Relaxed surfaces of KNbO2F (P4/mmm)

Miller indices refer to the conventional cell with roughly a = 4.0 Å, c = 4.2 Å. A slab's termination, or an adsorbate's site, needn't be the most stable one. Unless it was free, the lattice is the bulk crystal's, which may come from another functional.

A (001) slab (4 F, 4 K, 4 Nb and 8 O atoms), relaxed in r2SCAN with the first 10 atoms held:
20
Lattice="3.9939 0 0 0 3.9939 0 0 0 30.5316" pbc="T T F"
F 0 0 12.058
K 1.997 1.997 12.058
Nb 0 0 14.196
O 1.997 0 14.196
O 0 1.997 14.196
F 0 0 16.335
K 1.997 1.997 16.335
Nb 0 0 18.474
O 1.997 0 18.474
O 0 1.997 18.474
F 0 0 7.789
K 1.997 1.997 7.958
Nb 0 0 9.897
O 1.997 0 9.907
O 0 1.997 9.907
F 0 0 20.619
K 1.997 1.997 20.653
Nb 0 0 22.714
O 1.997 0 22.751
O 0 1.997 22.751

A (001) slab (8 F, 8 K, 8 Nb and 16 O atoms), relaxed in r2SCAN:
40
Lattice="5.6483 0 0 0 5.6483 0 0 0 32.6705" pbc="T T F"
F 0 0 7.81
K 2.824 0 7.791
Nb 0 0 9.787
Nb 2.824 2.824 9.795
O 1.423 1.394 9.867
O 4.225 1.394 9.867
O 1.423 4.254 9.867
O 4.225 4.254 9.867
F 0 0 12.03
K 2.824 0 11.982
K 0 2.824 11.953
F 2.824 2.824 12.157
Nb 0 0 14.171
O 1.414 1.414 14.208
O 4.235 1.414 14.208
Nb 2.824 2.824 14.208
O 1.414 4.235 14.208
O 4.235 4.235 14.208
F 0 0 16.314
K 2.824 0 16.336
K 0 2.824 16.334
F 2.824 2.824 16.357
Nb 0 0 18.463
O 1.411 1.411 18.463
O 4.238 1.411 18.463
Nb 2.824 2.824 18.5
O 1.411 4.238 18.463
O 4.238 4.238 18.463
F 0 0 20.514
F 2.824 2.824 20.641
K 2.824 0 20.719
K 0 2.824 20.689
O 1.401 1.43 22.804
O 4.247 1.43 22.804
O 1.401 4.218 22.804
O 4.247 4.218 22.804
Nb 0 0 22.877
Nb 2.824 2.824 22.884
K 0 2.824 24.881
F 2.824 2.824 24.862

A (103) slab (16 F, 16 K, 16 Nb and 32 O atoms, net moment 1.9 μB), relaxed in r2SCAN with the first 24 atoms held:
80
Lattice="3.9939 0 0 0 25.4449 0 0 0 26.3029" pbc="T T F"
F 0 5.919 11.809
O 0 12.28 11.809
F 0 18.641 11.809
O 0 25.002 11.809
K 1.997 4.038 12.48
Nb 0 10.399 12.48
O 1.997 10.399 12.48
K 1.997 16.76 12.48
Nb 0 23.122 12.48
O 1.997 23.122 12.48
F 0 2.157 13.151
O 0 8.519 13.151
F 0 14.88 13.151
O 0 21.241 13.151
K 1.997 0.277 13.823
Nb 0 6.638 13.823
O 1.997 6.638 13.823
K 1.997 12.999 13.823
Nb 0 19.36 13.823
O 1.997 19.36 13.823
O 0 4.757 14.494
F 0 11.118 14.494
O 0 17.48 14.494
F 0 23.841 14.494
O 1.997 20.482 6.981
Nb 0 20.729 7.484
F 0 17.074 7.908
O 0 22.425 7.862
O 0 6.787 8.445
K 1.997 2.358 8.523
K 1.997 15.406 8.472
Nb 0 8.578 8.594
O 1.997 9.004 8.651
O 0 19.882 9.102
F 0 0.631 9.165
F 0 13.465 9.16
Nb 0 4.969 9.454
O 1.997 5.003 9.496
K 1.997 23.948 9.478
Nb 0 17.847 9.778
O 1.997 17.925 9.83
K 1.997 11.632 9.851
O 0 3.2 10.366
F 0 9.851 10.387
O 0 16.032 10.494
F 0 22.45 10.584
K 1.997 20.587 11.013
Nb 0 1.371 11.101
O 1.997 1.406 11.129
Nb 0 14.154 11.118
O 1.997 14.165 11.135
K 1.997 7.716 11.27
K 1.997 21.991 15.051
Nb 0 2.904 15.173
O 1.997 2.899 15.154
Nb 0 15.612 15.187
O 1.997 15.594 15.167
K 1.997 9.262 15.25
O 0 1.042 15.752
F 0 7.256 15.838
F 0 19.87 15.912
O 0 13.78 15.958
K 1.997 5.466 16.445
K 1.997 18.117 16.423
O 1.997 24.615 16.48
Nb 0 24.708 16.58
Nb 0 11.977 16.733
O 1.997 11.975 16.737
F 0 3.592 17.117
O 0 9.963 17.128
F 0 16.355 17.147
O 0 22.883 17.579
O 1.997 20.657 17.704
Nb 0 21.096 17.717
O 1.997 7.81 17.835
K 1.997 14.552 17.802
K 1.997 1.773 17.884
Nb 0 8.372 18.083
F 0 0.212 18.349
O 0 8.792 19.731

A (112) slab (12 F, 12 K, 12 Nb and 24 O atoms), relaxed in r2SCAN:
60
Lattice="5.6483 0 0 0 14.1705 0 0 0 25.7901" pbc="T T F"
O 2.621 5.674 7.475
O 2.624 12.759 7.472
K 2.629 0.87 8.415
Nb 2.813 4.179 8.384
K 2.629 7.958 8.417
Nb 2.812 11.266 8.385
F 5.429 1.125 8.805
F 5.429 8.211 8.805
O 1.322 3.478 9.255
O 1.319 10.567 9.254
O 4.312 3.819 9.47
O 4.31 10.903 9.473
K 5.594 6.053 10.244
K 5.593 13.139 10.246
Nb 5.569 2.443 10.325
Nb 5.569 9.529 10.325
F 2.698 6.185 10.423
F 2.697 13.27 10.422
O 1.277 1.465 11.226
O 4.083 1.512 11.227
O 1.28 8.552 11.224
O 4.085 8.596 11.228
K 2.754 3.908 11.992
F 5.616 3.886 11.971
K 2.755 10.993 11.993
F 5.617 10.971 11.972
Nb 2.747 0.322 12.072
Nb 2.747 7.407 12.072
O 1.373 6.308 12.933
O 4.197 6.273 12.857
O 1.375 13.393 12.935
O 4.199 13.359 12.855
Nb 5.571 5.174 13.718
Nb 5.571 12.259 13.718
F 2.793 1.61 13.819
K 5.579 1.589 13.797
F 2.792 8.695 13.819
K 5.578 8.674 13.798
O 1.261 3.985 14.562
O 4.104 4.029 14.566
O 1.259 11.07 14.563
O 4.101 11.116 14.564
F 5.522 6.396 15.368
F 5.521 13.482 15.368
Nb 2.745 3.052 15.465
K 2.77 6.528 15.546
Nb 2.745 10.138 15.465
K 2.769 13.614 15.545
O 1.485 1.678 16.317
O 1.488 8.763 16.32
O 4.143 2.015 16.536
O 4.146 9.104 16.535
F 2.604 4.37 16.985
F 2.605 11.457 16.985
Nb 5.636 1.316 17.405
K 5.454 4.624 17.373
Nb 5.637 8.403 17.406
K 5.454 11.711 17.375
O 5.445 6.907 18.315
O 5.448 13.993 18.319

A (102) slab (12 F, 12 K, 12 Nb and 24 O atoms, net moment 1.3 μB), relaxed in r2SCAN with the first 30 atoms held:
60
Lattice="3.9939 0 0 0 18.1222 0 0 0 27.8156" pbc="T T F"
F 0 3.029 11.551
Nb 0 7.56 11.551
O 1.997 7.56 11.551
F 0 12.09 11.551
Nb 0 16.621 11.551
O 1.997 16.621 11.551
K 1.997 1.269 12.494
O 0 5.799 12.494
K 1.997 10.33 12.494
O 0 14.86 12.494
Nb 0 4.039 13.436
O 1.997 4.039 13.436
F 0 8.569 13.436
Nb 0 13.1 13.436
O 1.997 13.1 13.436
F 0 17.63 13.436
O 0 2.278 14.379
K 1.997 6.809 14.379
O 0 11.339 14.379
K 1.997 15.87 14.379
Nb 0 0.518 15.322
O 1.997 0.518 15.322
F 0 5.049 15.322
Nb 0 9.579 15.322
O 1.997 9.579 15.322
F 0 14.11 15.322
K 1.997 3.288 16.265
O 0 7.819 16.265
K 1.997 12.349 16.265
O 0 16.88 16.265
O 1.997 5.376 7.141
Nb 0 4.997 7.328
F 0 0.838 7.999
K 1.997 7.977 8.592
O 0 3.723 8.718
K 1.997 17.431 8.762
O 1.997 11.169 9.238
Nb 0 10.825 9.414
Nb 0 1.964 9.645
O 1.997 2.003 9.719
F 0 6.613 9.725
F 0 15.677 9.703
K 1.997 4.812 10.514
O 0 9.326 10.571
O 0 0.294 10.685
K 1.997 13.881 10.676
F 0 10.625 17.118
F 0 1.449 17.165
Nb 0 15.279 17.418
O 1.997 15.277 17.412
O 0 5.395 18.092
Nb 0 7.127 18.097
K 1.997 18.024 18.069
O 1.997 7.473 18.244
O 0 13.489 18.412
O 1.997 11.39 18.738
Nb 0 11.706 18.98
F 0 7.981 19.956
K 1.997 9.333 20.703
O 0 11.331 20.687

A (001) slab (16 F, 16 K, 16 Nb and 32 O atoms), relaxed in r2SCAN:
80
Lattice="5.6483 0 0 0 11.2965 0 0 0 32.6705" pbc="T T F"
K 2.824 0.002 7.825
F 0 0.161 7.805
F 2.824 2.663 7.805
K 0 2.822 7.825
Nb 0 5.694 9.69
Nb 2.824 8.427 9.69
Nb 2.824 2.862 9.825
O 1.396 4.212 9.818
O 4.252 4.212 9.818
O 1.412 7.06 9.78
O 4.236 7.06 9.78
O 1.428 9.908 9.818
O 4.221 9.908 9.818
Nb 0 11.258 9.825
O 1.412 1.412 9.917
O 4.236 1.412 9.917
K 2.824 5.694 11.944
K 0 8.427 11.944
K 0 2.868 11.969
F 2.824 2.897 12.01
F 0 11.224 12.01
K 2.824 11.253 11.969
F 0 5.685 12.184
F 2.824 8.435 12.184
O 1.412 1.412 14.129
O 4.236 1.412 14.129
Nb 2.824 2.829 14.149
Nb 0 11.292 14.149
O 1.409 4.242 14.212
O 4.239 4.242 14.212
Nb 0 5.651 14.228
Nb 2.824 8.47 14.228
O 1.415 9.879 14.212
O 4.233 9.879 14.212
O 1.412 7.06 14.274
O 4.236 7.06 14.274
F 0 0.008 16.286
K 0 2.825 16.312
F 2.824 2.816 16.286
K 2.824 11.295 16.312
K 2.824 5.647 16.359
F 0 5.657 16.385
K 0 8.474 16.359
F 2.824 8.464 16.385
Nb 0 0.003 18.443
O 1.412 1.412 18.397
O 4.236 1.412 18.397
Nb 2.824 2.821 18.443
O 1.415 4.231 18.458
O 4.233 4.231 18.458
Nb 0 5.644 18.522
O 1.412 7.06 18.542
O 4.236 7.06 18.542
Nb 2.824 8.477 18.522
O 1.409 9.89 18.458
O 4.239 9.89 18.458
F 0 0.036 20.487
F 2.824 2.788 20.487
K 2.824 0.045 20.728
K 0 2.779 20.728
F 0 5.575 20.661
K 2.824 5.604 20.702
K 0 8.516 20.702
F 2.824 8.545 20.661
Nb 0 5.61 22.845
O 1.412 7.06 22.754
O 4.236 7.06 22.754
Nb 2.824 8.51 22.845
O 1.412 1.412 22.89
O 4.236 1.412 22.89
O 1.428 4.26 22.853
O 4.22 4.26 22.853
O 1.396 9.861 22.853
O 4.252 9.861 22.853
Nb 0 0.045 22.981
Nb 2.824 2.779 22.981
K 2.824 5.651 24.847
K 0 8.47 24.847
F 0 5.809 24.866
F 2.824 8.311 24.866
